Relaxed point defects in Pt3GeSn5 (I-4m2)

Each is one defect in a periodic cell, named by the atoms that it adds and removes. Nearby atoms may have rearranged, and its site needn't be the most stable one. Unless it was free, the lattice is the bulk crystal's, which may come from another functional.

One interstitial H atom (Ge4HPt12Sn20), relaxed in r2SCAN with the lattice free:
37
Lattice="-9.0473 0.0034 0.1745 0.0041 -9.1579 0.0699 6.6059 -6.945 9.5402" pbc="T T T"
Sn -6.856 -2.215 0.149
Ge -4.476 -9.163 0.183
Ge -8.956 -4.579 0.222
Ge -9.03 -0.01 0.189
Ge -4.832 -4.584 0.42
Pt -0.006 -6.886 1.603
Pt -0.014 -2.298 1.582
Pt -4.553 -6.85 1.702
Pt -4.573 -2.314 1.687
Sn -0.042 -9.163 3.197
Sn -0.038 -4.592 3.161
Sn -4.569 -9.158 3.277
Sn -2.249 -6.903 3.303
Sn -4.572 -4.586 3.349
Sn -2.263 -2.33 3.262
Sn -6.787 -6.904 3.415
Sn -6.794 -11.477 3.471
Pt 2.228 -9.184 4.838
Pt 2.219 -4.616 4.823
Pt -2.29 -9.187 4.903
Pt -2.278 -4.623 4.896
Sn -2.27 -11.477 6.526
Sn 2.19 -11.473 6.54
Sn -0.021 -9.218 6.503
Sn -2.354 -6.906 6.541
Sn 2.165 -6.906 6.49
Sn -4.531 -13.801 6.644
Sn -0.015 -13.795 6.551
Sn -4.533 -9.21 6.567
Pt 4.619 -11.492 7.992
Pt 4.445 -6.939 8.027
Pt -0.128 -6.929 8.121
Pt -0.105 -11.502 8.21
H 3.259 -11.535 9.1
Sn 4.321 -13.817 9.63
Sn 4.309 -9.19 9.59
Sn -0.249 -13.835 9.717
